Relaxed point defects in SbMg2Na3O6 (C2/m)

Each is one defect in a periodic cell, named by the atoms that it adds and removes. Nearby atoms may have rearranged, and its site needn't be the most stable one. Unless it was free, the lattice is the bulk crystal's, which may come from another functional.

One Sb vacancy (Mg16Na24O48Sb7, charge -5), loosely relaxed in r2SCAN:
95
Lattice="-10.6514 0 0.0042 1.7778 9.2188 -5.3652 1.7778 -9.2188 -5.3652" pbc="T T T"
O -1.005 -1.491 -9.615
O -3.449 0 -9.641
O -1.005 1.49 -9.615
O -6.086 -1.741 -9.474
O -6.086 1.741 -9.474
O 1.547 0 -9.447
Na 2.73 -1.449 -8.239
Na -5.454 0 -8.24
Na 2.73 1.449 -8.239
Na 0.021 -2.934 -8.083
Na -2.752 -1.587 -8.098
Na -2.753 1.587 -8.098
Na 0.02 2.934 -8.083
Na -5.317 -3.11 -8.031
Na -0.078 0 -8.029
Na -5.317 3.11 -8.031
O -7.039 -6.028 -6.464
O -1.793 -5.992 -6.478
O 0.784 -4.498 -6.484
O -1.749 -3.109 -6.464
O -1.869 0 -6.454
O -1.749 3.108 -6.464
O 0.784 4.497 -6.485
O -7.039 6.028 -6.464
O -1.794 5.991 -6.478
O -4.522 -4.591 -6.446
O -7.045 -3.138 -6.443
O -4.392 -1.458 -6.447
O 0.922 -1.459 -6.437
O -7.181 0 -6.442
O -4.392 1.459 -6.447
O 0.921 1.46 -6.437
O -7.044 3.137 -6.443
O -4.523 4.591 -6.446
Mg -6.408 -7.809 -5.376
Mg -0.69 -7.807 -5.354
Mg 1.778 -6.371 -5.366
Mg -3.548 -6.159 -5.364
Sb -0.874 -4.609 -5.39
Mg -3.549 -3.079 -5.365
Mg 1.777 -3.07 -5.367
Mg -6.214 -1.538 -5.393
Sb -3.55 0 -5.365
Sb 1.777 0 -5.368
Mg -6.214 1.537 -5.392
Mg -3.548 3.079 -5.365
Mg 1.778 3.069 -5.367
Sb -0.874 4.608 -5.39
Mg -3.548 6.159 -5.365
Mg 1.778 6.373 -5.366
Mg -6.405 7.807 -5.376
Mg -0.691 7.807 -5.353
Sb -6.222 -4.609 -5.339
Mg -0.883 -1.537 -5.337
Mg -0.883 1.538 -5.337
Sb -6.222 4.609 -5.339
O -0.057 -6.028 -4.264
O -2.573 -4.591 -4.284
O -5.348 -3.109 -4.265
O -0.052 -3.137 -4.286
O -8.019 -1.459 -4.293
O -2.705 -1.458 -4.284
O -5.228 -0.001 -4.275
O 0.084 -0.001 -4.287
O -8.018 1.458 -4.292
O -2.704 1.457 -4.283
O -5.347 3.108 -4.265
O -0.051 3.137 -4.286
O -2.573 4.591 -4.284
O -5.302 5.991 -4.25
O -0.056 6.027 -4.266
O -5.302 -5.991 -4.25
O -7.881 -4.499 -4.245
O -7.88 4.497 -4.245
Na -4.437 -4.609 -2.682
Na 0.888 -4.61 -2.683
Na -1.78 -3.109 -2.698
Na -7.018 0 -2.699
Na -1.779 3.109 -2.698
Na -4.436 4.609 -2.682
Na 0.889 4.609 -2.685
Na -7.117 -2.935 -2.648
Na -4.346 -1.587 -2.632
Na -4.346 1.586 -2.632
Na -7.116 2.934 -2.647
Na 0.825 -1.451 -2.494
Na -1.641 0 -2.487
Na 0.825 1.45 -2.493
O -1.01 -1.742 -1.254
O -8.645 -0.001 -1.283
O -1.009 1.742 -1.254
O -6.093 -1.492 -1.114
O -3.648 0 -1.089
O -6.092 1.491 -1.114
Sb -5.327 0 -0.001

One interstitial O atom (Mg16Na24O49Sb8, charge -2), loosely relaxed in r2SCAN:
97
Lattice="-10.6514 0 0.0042 1.7778 9.2188 -5.3652 1.7778 -9.2188 -5.3652" pbc="T T T"
Sb -7.101 -0.001 -10.689
Sb -1.802 -0.001 -10.711
O -3.489 -0.001 -9.656
O -6.259 -1.47 -9.609
O -0.945 -1.469 -9.638
O 1.851 -0.001 -9.612
O -6.259 1.468 -9.61
O -0.945 1.468 -9.639
Na -2.707 -1.6 -8.052
Na -2.712 1.605 -8.057
Na -5.315 -3.019 -8.046
Na 0 -3.009 -8.037
Na -7.966 -1.592 -8.025
Na -5.24 0 -7.987
Na -0.031 -0.001 -8.009
Na -7.967 1.589 -8.025
Na -5.317 3.018 -8.047
Na -0.001 3.009 -8.038
O -1.945 0.007 -6.776
O -7.079 -6.111 -6.473
O -1.735 -6.095 -6.456
O -4.535 -4.664 -6.488
O 0.794 -4.629 -6.463
O -7.06 -3.209 -6.526
O -1.72 -3.175 -6.474
O -4.373 -1.489 -6.48
O -7.102 0 -6.524
O -4.377 1.49 -6.481
O -7.062 3.207 -6.522
O -1.724 3.178 -6.478
O 0.794 4.628 -6.463
O -4.537 4.663 -6.487
O -7.079 6.108 -6.47
O -1.735 6.095 -6.453
O 0.98 -1.452 -6.437
O 0.976 1.447 -6.433
Mg -6.228 -7.699 -5.359
Mg -3.559 -6.157 -5.375
Mg 1.754 -6.152 -5.362
Sb -6.235 -4.641 -5.397
Sb -0.896 -4.622 -5.373
Mg -8.839 -3.063 -5.375
Mg -3.596 -3.114 -5.42
Mg -6.069 -1.534 -5.378
Mg -0.837 -1.523 -5.364
Mg -6.072 1.532 -5.379
Mg -0.857 1.525 -5.377
Mg -8.844 3.06 -5.375
Mg -3.599 3.114 -5.423
Sb -6.236 4.639 -5.394
Sb -0.896 4.62 -5.372
Mg 1.753 6.149 -5.36
Mg -3.562 6.157 -5.373
Mg -6.227 7.696 -5.356
Mg -0.908 -7.678 -5.334
Sb -8.693 -0.002 -5.349
Mg -0.908 7.678 -5.333
Sb -3.347 -0.002 -5.229
O -7.819 -1.556 -4.353
O -1.509 -0.001 -4.446
O -7.826 1.551 -4.35
O -5.387 -6.1 -4.295
O -0.049 -6.082 -4.262
O -2.575 -4.676 -4.292
O -7.927 -4.647 -4.302
O -5.413 -3.238 -4.3
O -0.033 -3.163 -4.284
O -5.206 0.001 -4.287
O -5.415 3.234 -4.298
O -0.036 3.158 -4.286
O -7.929 4.643 -4.301
O -2.576 4.676 -4.292
O -5.388 6.098 -4.292
O -0.049 6.079 -4.263
O -3.041 -1.771 -4.188
O -3.035 1.771 -4.195
O 0.699 -0.016 -3.995
Na -4.405 -4.579 -2.728
Na 0.862 -4.6 -2.703
Na -7.109 -3.037 -2.728
Na -1.833 -2.981 -2.734
Na -4.548 -1.589 -2.671
Na -7.146 -0.001 -2.719
Na -4.545 1.59 -2.675
Na -7.112 3.034 -2.727
Na -1.833 2.981 -2.735
Na -4.406 4.581 -2.726
Na 0.862 4.596 -2.704
Na -9.757 -1.631 -2.626
Na -9.761 1.617 -2.639
Na -1.94 -0.001 -2.446
O -6.199 -1.457 -1.087
O -6.197 1.456 -1.087
O -0.862 -1.465 -1.04
O -8.975 -0.002 -1.035
O -3.67 0 -1.042
O -0.862 1.463 -1.041

One interstitial Mg atom (Mg17Na24O48Sb8, charge +2), loosely relaxed in r2SCAN:
97
Lattice="-10.6514 0 0.0042 1.7778 9.2188 -5.3652 1.7778 -9.2188 -5.3652" pbc="T T T"
Sb -1.8 -0.001 -10.715
O -6.295 -1.473 -9.71
O 1.868 -0.032 -9.715
O -0.94 -1.468 -9.634
O -3.48 -0.003 -9.625
O -6.266 1.467 -9.629
O -0.934 1.461 -9.629
Na 0.025 -3.039 -8.104
Na -7.959 -1.593 -8.079
Na -2.707 -1.594 -8.097
Na -5.326 -0.003 -8.051
Na 0.047 0.006 -8.118
Na -2.673 1.584 -8.056
Na -5.325 -3.048 -8.045
Na -7.967 1.585 -8.037
Na -0.003 2.931 -8.035
Na -5.339 3.008 -8.042
Na -7.968 4.598 -8.027
Na -2.754 4.552 -8.013
O -1.709 -6.09 -6.466
O -4.524 -4.619 -6.459
O -1.732 -3.164 -6.49
O -7.035 -3.139 -6.458
O 0.969 -1.467 -6.502
O -7.159 -0.003 -6.467
O -1.862 0.015 -6.488
O -4.392 1.459 -6.463
O -1.721 3.146 -6.457
O -7.072 -6.061 -6.446
O 0.793 -4.553 -6.403
O -4.337 -1.474 -6.418
O 0.921 1.425 -6.437
O -7.06 3.131 -6.444
O -4.523 4.592 -6.431
O 0.802 4.568 -6.436
O -7.04 6.048 -6.439
O -1.759 6.054 -6.441
Mg -0.873 -1.536 -5.742
Mg -6.215 -7.67 -5.352
Mg -3.568 -6.158 -5.371
Sb -6.206 -4.61 -5.364
Sb -0.902 -4.62 -5.37
Mg -8.834 -3.07 -5.372
Mg -3.557 -3.103 -5.382
Mg -6.177 -1.545 -5.369
Sb -8.831 -0.012 -5.384
Sb -3.537 0.025 -5.374
Mg -6.2 1.534 -5.377
Mg -0.885 1.542 -5.371
Mg -3.554 3.08 -5.364
Mg -8.865 6.107 -5.377
Mg -0.922 7.672 -5.387
Mg -0.909 -7.664 -5.314
Mg -8.863 -6.118 -5.338
Mg -8.868 3.062 -5.349
Sb -6.211 4.588 -5.345
Sb -0.893 4.59 -5.337
Mg -3.562 6.134 -5.348
Mg -6.2 7.675 -5.312
O -5.379 -6.074 -4.266
O -7.897 -4.583 -4.262
O -2.595 -4.641 -4.324
O -5.333 -3.151 -4.269
O -7.986 -1.469 -4.306
O 0.084 -0.087 -4.267
O -5.194 -0.011 -4.266
O -8.036 1.434 -4.268
O -2.699 1.49 -4.302
O -5.373 3.126 -4.26
O -0.043 3.128 -4.252
O -7.904 4.598 -4.269
O -2.572 4.603 -4.256
O -5.376 6.062 -4.256
O -0.027 6.089 -4.315
O -0.052 -6.039 -4.247
O -0.124 -3.049 -4.209
O -2.577 -1.425 -4.212
Mg -0.846 -1.462 -3.271
Na -6.998 -3.103 -2.661
Na -4.447 -1.597 -2.673
Na -7.001 0.047 -2.702
Na -9.75 1.61 -2.671
Na -4.531 1.656 -2.69
Na -7.127 3.034 -2.673
Na -1.748 3.129 -2.666
Na -9.728 4.621 -2.688
Na -4.451 4.601 -2.684
Na -2.01 -3.481 -2.611
Na -9.192 -1.603 -2.507
Na -2.141 0.447 -2.485
O -0.834 -1.417 -1.318
O -6.198 -1.467 -1.085
O -8.951 0.034 -1.078
O -3.681 0.002 -1.069
O -6.185 1.467 -1.076
O -0.844 1.513 -1.077
Sb 0.01 0.034 -0.027

One interstitial Sb atom (Mg16Na24O48Sb9, charge +3), loosely relaxed in r2SCAN:
97
Lattice="-10.6514 0 0.0042 1.7778 9.2188 -5.3652 1.7778 -9.2188 -5.3652" pbc="T T T"
Sb -1.8 -0.007 -10.716
Sb -7.078 0.052 -10.613
O -0.949 -1.47 -9.617
O -6.231 -1.446 -9.576
O -3.466 0.01 -9.618
O 1.862 0.039 -9.573
O -6.244 1.516 -9.563
O -0.934 1.47 -9.642
Na 0.023 -3.063 -8.136
Na -7.951 -1.604 -8.058
Na -2.735 -1.606 -8.14
Na 0.056 0.023 -8.136
Na -2.675 1.606 -8.097
Na -5.331 -3.041 -8.048
Na -5.317 0.017 -8.038
Na -7.956 1.628 -8.013
Na 0.018 2.868 -8.039
Na -5.352 3.02 -8.044
Na -2.838 4.541 -7.995
Na -7.977 4.615 -8.017
O -1.73 -3.198 -6.566
O -1.682 -6.159 -6.538
O -4.534 -4.633 -6.489
O -7.027 -3.136 -6.46
O -4.337 -1.47 -6.451
O 0.979 -1.456 -6.522
O -7.13 0.012 -6.478
O -1.873 0.033 -6.538
O -4.405 1.497 -6.501
O -1.71 3.176 -6.487
O -7.074 -6.065 -6.44
O 0.808 -4.566 -6.435
O 0.913 1.419 -6.425
O -7.078 3.141 -6.438
O -4.538 4.6 -6.433
O 0.81 4.579 -6.407
O -7.06 6.058 -6.41
O -1.755 6.066 -6.412
Mg -0.888 -1.546 -5.922
Sb -0.912 -4.677 -5.472
Mg -3.572 -3.138 -5.454
Sb -3.564 0.059 -5.455
Mg -3.584 -6.183 -5.399
Sb -6.203 -4.614 -5.374
Mg -8.808 -3.075 -5.41
Mg -6.16 -1.553 -5.383
Sb -8.793 -0.011 -5.432
Mg -6.203 1.559 -5.394
Mg -0.906 1.573 -5.414
Mg -3.562 3.103 -5.379
Mg -6.211 -7.668 -5.341
Mg -0.895 -7.686 -5.267
Mg -8.851 -6.117 -5.323
Mg -8.874 3.074 -5.33
Sb -6.222 4.594 -5.339
Sb -0.888 4.595 -5.314
Mg -8.864 6.131 -5.304
Mg -3.568 6.139 -5.345
Mg -6.204 7.687 -5.252
Mg -0.911 7.68 -5.315
O -2.588 -4.663 -4.435
O -2.702 1.475 -4.359
O -5.372 -6.067 -4.275
O -0.067 -6.007 -4.261
O -7.896 -4.565 -4.269
O -5.315 -3.151 -4.286
O -0.091 -3.049 -4.335
O -7.993 -1.461 -4.339
O -2.586 -1.484 -4.346
O 0.023 -0.099 -4.3
O -5.174 -0.009 -4.293
O -8.055 1.415 -4.268
O -5.38 3.117 -4.274
O -0.05 3.102 -4.256
O -2.582 4.585 -4.262
O -5.372 6.054 -4.253
O -7.905 4.593 -4.249
O -0.039 6.056 -4.247
Sb -0.882 -1.534 -3.22
Na -6.976 -3.128 -2.668
Na -4.435 -1.603 -2.661
Na -6.942 0.077 -2.732
Na -4.57 1.666 -2.719
Na -7.138 3.039 -2.674
Na -1.698 3.165 -2.69
Na -9.709 4.61 -2.682
Na -4.46 4.575 -2.728
Na -2.172 -3.769 -2.6
Na -9.747 1.612 -2.616
Na -8.943 -1.546 -2.423
Na -2.231 0.69 -2.428
O -6.218 -1.463 -1.094
O -6.183 1.459 -1.089
O -8.978 0.049 -1.004
O -3.669 -0.026 -1.047
O -0.829 1.498 -1.006
O -0.839 -1.428 -0.936

Na in place of one Sb atom (Mg16Na25O48Sb7, charge -4), loosely relaxed in r2SCAN:
96
Lattice="-10.6514 0 0.0042 1.7778 9.2188 -5.3652 1.7778 -9.2188 -5.3652" pbc="T T T"
O -0.975 -1.493 -9.629
O -3.429 -0.001 -9.622
O -0.972 1.49 -9.632
O -6.117 -1.695 -9.521
O 1.611 -0.003 -9.51
O -6.118 1.69 -9.522
Na 2.705 -1.492 -8.19
Na -5.402 -0.002 -8.191
Na 2.702 1.493 -8.19
Na -5.321 -3.075 -8.052
Na 0.017 -2.969 -8.071
Na -2.714 -1.588 -8.08
Na -0.033 -0.001 -8.061
Na -2.712 1.586 -8.08
Na 0.015 2.967 -8.073
Na -5.32 3.071 -8.054
O -7.032 -6.022 -6.481
O -1.78 -6.009 -6.467
O -4.515 -4.584 -6.452
O 0.793 -4.527 -6.463
O -1.739 -3.116 -6.462
O -4.389 -1.459 -6.451
O -1.864 -0.001 -6.455
O -4.389 1.456 -6.452
O -1.739 3.114 -6.463
O 0.792 4.522 -6.465
O -4.514 4.582 -6.452
O -7.033 6.019 -6.481
O -1.778 6.008 -6.465
O -7.042 -3.13 -6.445
O 0.929 -1.461 -6.447
O -7.18 -0.002 -6.44
O 0.929 1.459 -6.448
O -7.042 3.127 -6.447
Mg -6.333 -7.761 -5.374
Mg -0.762 -7.766 -5.36
Mg 1.777 -6.288 -5.368
Mg -3.547 -6.151 -5.365
Sb -6.214 -4.61 -5.354
Sb -0.879 -4.608 -5.376
Mg -8.872 -3.068 -5.363
Mg -3.546 -3.075 -5.365
Mg -6.212 -1.532 -5.386
Sb -3.546 -0.001 -5.367
Sb 1.78 -0.001 -5.369
Mg -6.212 1.529 -5.386
Mg -8.871 3.064 -5.363
Mg -3.546 3.072 -5.365
Sb -6.213 4.605 -5.354
Sb -0.878 4.603 -5.376
Mg -3.546 6.149 -5.364
Mg 1.779 6.284 -5.369
Mg -6.333 7.757 -5.372
Mg -0.759 7.758 -5.36
Sb -3.547 9.216 -5.363
Mg -0.879 -1.533 -5.346
Mg -0.879 1.53 -5.346
O -5.312 -6.011 -4.263
O -0.06 -6.023 -4.252
O -2.576 -4.585 -4.277
O -7.882 -4.522 -4.263
O -5.352 -3.117 -4.268
O -0.049 -3.131 -4.284
O -8.023 -1.461 -4.282
O -2.701 -1.457 -4.28
O -5.227 -0.002 -4.275
O 0.087 -0.002 -4.291
O -8.02 1.458 -4.284
O -2.702 1.455 -4.281
O -5.352 3.114 -4.268
O -0.049 3.127 -4.284
O -7.883 4.52 -4.265
O -2.577 4.582 -4.278
O -5.314 6.008 -4.264
O -0.061 6.02 -4.252
Na -9.759 -4.612 -2.683
Na -4.435 -4.61 -2.682
Na -1.772 -3.076 -2.68
Na -7.105 -2.97 -2.656
Na -4.377 -1.588 -2.652
Na -7.06 -0.001 -2.668
Na -4.378 1.586 -2.652
Na -7.107 2.967 -2.658
Na -1.773 3.071 -2.68
Na -9.759 4.609 -2.683
Na -4.434 4.609 -2.684
Na -9.796 -1.499 -2.546
Na -1.684 -0.003 -2.543
Na -9.796 1.491 -2.542
O -0.976 -1.695 -1.211
O -8.704 -0.003 -1.221
O -0.977 1.691 -1.21
O -6.119 -1.492 -1.1
O -3.667 -0.001 -1.108
O -6.121 1.489 -1.097
Na 0.003 0.001 -0.005

Sb in place of one Na atom (Mg16Na23O48Sb9, charge +4), loosely relaxed in r2SCAN:
96
Lattice="-10.6514 0 0.0042 1.7778 9.2188 -5.3652 1.7778 -9.2188 -5.3652" pbc="T T T"
O -3.449 0.026 -9.655
O -6.252 -1.459 -9.625
O -0.917 -1.474 -9.641
O -0.914 1.465 -9.634
O 1.959 0.154 -9.346
O -6.411 1.465 -9.335
Na -0.013 -3.032 -8.078
Na 2.667 -1.731 -8.051
Na -5.167 -0.052 -8.063
Na -0.111 3.081 -8.064
Na -5.306 -3.031 -8.02
Na -2.659 -1.583 -8.047
Na -0.15 -0.054 -8.034
Sb -7.981 1.564 -8.042
Na -2.659 1.589 -8.048
Na -5.203 3.083 -8.035
O 1.094 1.462 -6.763
O -7.198 2.898 -6.779
O -7.274 0.149 -6.75
O -4.508 -4.624 -6.456
O -7.047 -3.163 -6.458
O -1.737 -3.104 -6.486
O -4.4 -1.473 -6.456
O 0.933 -1.46 -6.473
O -4.402 1.466 -6.463
O -1.749 3.131 -6.455
O -4.559 4.62 -6.457
O 0.791 4.609 -6.465
O -7.06 6.084 -6.458
O -1.745 6.052 -6.466
O -7.063 -6.118 -6.414
O -1.65 -6.068 -6.373
O 0.789 -4.661 -6.365
O -1.87 0.026 -6.441
Mg -6.084 -7.662 -5.411
Mg -3.534 -6.146 -5.358
Sb -6.19 -4.624 -5.358
Sb -0.925 -4.51 -5.401
Mg -8.843 -3.092 -5.359
Mg -3.564 -3.062 -5.369
Mg -0.922 -1.495 -5.377
Sb -3.57 0 -5.367
Sb 1.762 -0.034 -5.392
Mg -6.178 1.532 -5.39
Mg -3.559 3.072 -5.375
Mg 1.744 3.105 -5.392
Sb -0.904 4.593 -5.374
Mg 1.749 6.127 -5.373
Mg -3.531 6.157 -5.363
Mg -0.954 7.601 -5.396
Mg -6.174 7.723 -5.354
Mg -0.917 -7.684 -5.343
Mg -8.837 -6.111 -5.341
Mg -6.143 -1.615 -5.338
Mg -1.011 1.557 -5.321
Sb -6.167 4.714 -5.33
Sb -8.851 9.186 -5.341
O -7.977 -1.427 -4.352
O 0.096 0.071 -4.354
O -8.044 1.456 -4.411
O -5.445 3.15 -4.361
O -7.883 4.556 -4.369
O -5.344 -6.088 -4.279
O -7.883 -4.609 -4.267
O -2.533 -4.599 -4.275
O -5.349 -3.166 -4.266
O -0.035 -3.135 -4.275
O -2.709 -1.452 -4.274
O -5.296 -0.007 -4.329
O -0.03 3.099 -4.318
O -2.586 4.593 -4.276
O -0.047 6.055 -4.274
O -2.753 1.465 -4.246
O -5.357 6.115 -4.243
O 0.108 -6.324 -3.951
Na -4.435 -4.601 -2.685
Na 0.889 -4.51 -2.685
Na -7.07 -3.013 -2.685
Na -1.802 -3.013 -2.681
Na -4.438 -1.588 -2.683
Na 0.889 -1.556 -2.686
Na -7.051 0.007 -2.715
Na -4.436 1.557 -2.684
Na 0.89 1.598 -2.685
Na -7.093 3.023 -2.685
Na -1.78 3.023 -2.681
Na -4.436 4.601 -2.683
Na 0.89 4.568 -2.685
Na -1.822 0.008 -2.649
O -6.164 -1.452 -1.091
O -6.117 1.466 -1.12
O -0.896 -1.426 -1.013
O -3.576 -0.006 -1.035
O -8.967 0.071 -1.014
O -0.828 1.456 -0.954
Sb -5.304 -0.001 0.002

Sb in place of one Na atom (Mg16Na23O48Sb9, charge +2), loosely relaxed in r2SCAN:
96
Lattice="-10.6514 0 0.0042 1.7778 9.2188 -5.3652 1.7778 -9.2188 -5.3652" pbc="T T T"
O -3.448 0.006 -9.651
O -6.251 -1.455 -9.646
O -0.913 -1.469 -9.638
O -6.279 1.434 -9.574
O -0.909 1.463 -9.637
O 1.944 0.093 -9.491
Na -0.007 -3.037 -8.06
Na -5.188 -0.048 -8.085
Sb 2.668 1.548 -8.053
Na -0.075 3.078 -8.073
Na -5.31 -3.036 -8.038
Na -7.983 -1.705 -8.046
Na -2.658 -1.605 -8.049
Na -0.128 -0.048 -8.012
Na -2.659 1.592 -8.047
Na -5.24 3.078 -8.022
O -7.26 0.094 -6.605
O -1.724 -6.065 -6.468
O -4.528 -4.613 -6.454
O 0.8 -4.609 -6.461
O -7.055 -3.147 -6.454
O -1.733 -3.129 -6.471
O -4.403 -1.468 -6.459
O 0.934 -1.456 -6.452
O 0.967 1.434 -6.525
O -4.408 1.464 -6.459
O -1.733 3.137 -6.457
O 0.806 4.599 -6.453
O -1.727 6.062 -6.465
O -7.06 -6.095 -6.445
O -1.869 0.005 -6.445
O -7.051 3.138 -6.441
O -4.526 4.617 -6.44
O -7.056 6.08 -6.449
Mg -6.155 -7.675 -5.381
Mg -0.922 -7.661 -5.414
Mg -3.545 -6.138 -5.373
Mg 1.788 -6.107 -5.414
Sb -6.206 -4.618 -5.362
Sb -0.899 -4.584 -5.392
Mg -3.553 -3.079 -5.367
Mg 1.78 -3.093 -5.375
Mg -6.173 -1.58 -5.353
Mg -0.913 -1.538 -5.364
Sb -3.563 -0.002 -5.366
Mg -0.939 1.543 -5.35
Mg -3.549 3.081 -5.359
Sb -0.89 4.602 -5.368
Mg -3.54 6.141 -5.365
Mg 1.777 6.126 -5.361
Mg -0.921 7.637 -5.379
Mg -6.18 7.682 -5.369
Sb 1.741 -0.035 -5.326
Mg -6.172 1.558 -5.318
Mg -8.881 3.112 -5.317
Sb -6.194 4.636 -5.34
O -5.36 -6.082 -4.275
O -0.043 -6.081 -4.288
O -7.902 -4.621 -4.278
O -2.568 -4.602 -4.291
O -5.367 -3.157 -4.267
O -0.037 -3.141 -4.282
O -7.993 -1.454 -4.307
O -2.717 -1.462 -4.274
O -5.275 -0.008 -4.305
O 0.072 0.016 -4.278
O -8.037 1.443 -4.316
O -2.725 1.459 -4.268
O -0.034 3.122 -4.288
O -5.371 3.154 -4.263
O -7.893 4.609 -4.27
O -2.567 4.605 -4.278
O -5.36 6.091 -4.261
O -0.039 6.072 -4.278
Na -4.435 -4.6 -2.684
Na 0.89 -4.558 -2.683
Na -7.084 -3.027 -2.673
Na -1.787 -3.027 -2.693
Na -4.437 -1.591 -2.683
Na 0.889 -1.601 -2.686
Na -7.074 -0.001 -2.688
Na -1.801 -0.001 -2.682
Na -4.436 1.585 -2.683
Na 0.889 1.596 -2.685
Na -7.086 3.03 -2.668
Na -1.787 3.03 -2.698
Na -4.436 4.611 -2.684
Na 0.89 4.594 -2.686
O -6.155 -1.46 -1.093
O -0.878 -1.452 -1.058
O -8.944 0.016 -1.091
O -3.598 -0.007 -1.06
O -0.837 1.444 -1.052
O -6.147 1.46 -1.099
Sb -10.612 -0.03 -0.04
Sb -5.311 -0.002 0.001

Sb in place of one Mg atom (Mg15Na24O48Sb9, charge +3), loosely relaxed in r2SCAN:
96
Lattice="-10.6514 0 0.0042 1.7778 9.2188 -5.3652 1.7778 -9.2188 -5.3652" pbc="T T T"
O 1.9 0.047 -9.681
O -6.304 1.581 -9.658
O -6.242 -1.445 -9.604
O -0.92 -1.449 -9.639
O -3.466 0.011 -9.635
O -0.923 1.476 -9.637
Na -5.302 -3.016 -8.051
Na -0.006 -2.987 -8.102
Na -2.668 -1.58 -8.053
Na 2.653 -1.584 -8.048
Na -5.302 -0.018 -8.004
Na -0.032 -0.005 -8.021
Na -7.991 1.545 -7.952
Na -2.642 1.571 -8.019
Na -0.02 3.006 -8.001
Na -2.661 4.609 -8.009
Na -5.262 3.023 -7.942
Na 2.611 4.648 -7.943
O -4.517 -4.63 -6.46
O -1.71 -3.151 -6.486
O 0.932 -1.483 -6.461
O -7.189 -0.021 -6.451
O -1.864 -0.007 -6.455
O -4.394 1.455 -6.459
O 0.927 1.454 -6.456
O -1.734 3.145 -6.453
O -7.057 3.151 -6.458
O -4.527 4.621 -6.455
O 0.799 4.608 -6.462
O -1.731 6.077 -6.46
O -7.177 -6.087 -6.43
O -1.678 -6.071 -6.425
O 0.875 -4.712 -6.43
O -7.074 -3.2 -6.42
O -4.403 -1.484 -6.443
O -7.065 6.093 -6.436
Mg -6.135 -7.733 -5.362
Mg -0.962 -7.733 -5.365
Mg -3.548 -6.169 -5.363
Sb 1.778 -6.143 -5.368
Sb -6.137 -4.569 -5.358
Sb -0.959 -4.57 -5.37
Mg -3.549 -3.032 -5.363
Mg 1.778 -2.988 -5.365
Mg -0.889 -1.499 -5.379
Sb -3.548 -0.001 -5.363
Sb 1.778 0 -5.365
Mg -6.203 1.535 -5.357
Mg -0.892 1.535 -5.37
Mg -3.548 3.074 -5.363
Mg 1.778 3.07 -5.365
Sb -6.207 4.611 -5.355
Sb -0.89 4.61 -5.37
Mg -3.548 6.138 -5.363
Mg 1.778 6.102 -5.365
Mg -0.913 7.663 -5.382
Sb 1.778 9.129 -5.366
Sb -3.548 9.212 -5.363
Mg -6.207 -1.5 -5.347
Mg -6.182 7.662 -5.344
O -5.418 -6.071 -4.302
O 0.083 -6.089 -4.297
O -7.973 -4.712 -4.296
O -2.578 -4.631 -4.267
O -0.022 -3.202 -4.306
O -8.029 -1.484 -4.265
O -2.693 -1.485 -4.284
O -5.231 -0.008 -4.272
O 0.094 -0.021 -4.275
O -8.023 1.454 -4.27
O -2.701 1.454 -4.267
O -5.361 3.144 -4.274
O -0.038 3.151 -4.269
O -7.896 4.608 -4.264
O -2.569 4.621 -4.271
O -5.364 6.077 -4.266
O -0.031 6.093 -4.29
O -5.386 -3.152 -4.239
Na 0.896 1.544 -2.774
Na -1.833 3.024 -2.785
Na -9.707 4.648 -2.783
Na -1.794 -3.016 -2.676
Na -9.75 -1.585 -2.679
Na -4.427 -1.58 -2.674
Na -7.067 -0.005 -2.705
Na -1.794 -0.018 -2.723
Na -4.454 1.571 -2.707
Na -7.075 3.007 -2.726
Na -4.436 4.609 -2.718
Na -7.09 -2.984 -2.621
O -6.176 -1.449 -1.088
O -0.853 -1.445 -1.124
O -3.63 0.012 -1.091
O -6.172 1.477 -1.089
O -0.792 1.581 -1.071
O -8.995 0.047 -1.047
